Relaxed surfaces of Ti2Bi (I4/mmm)

Miller indices refer to the conventional cell with roughly a = 4.1 Å, c = 14.2 Å. A slab's termination, or an adsorbate's site, needn't be the most stable one. Unless it was free, the lattice is the bulk crystal's, which may come from another functional.

A (001) slab (4 Bi and 8 Ti atoms), relaxed in PBEsol:
12
Lattice="4.0685 0 0 0 4.0685 0 0 0 26.2252" pbc="T T F"
Bi 2.034 2.034 7.314
Ti 0 0 7.587
Ti 2.034 0 9.517
Ti 0 2.034 9.517
Bi 2.034 2.034 11.635
Ti 0 0 11.729
Ti 2.034 2.034 14.496
Bi 0 0 14.59
Ti 2.034 0 16.708
Ti 0 2.034 16.708
Ti 2.034 2.034 18.638
Bi 0 0 18.911
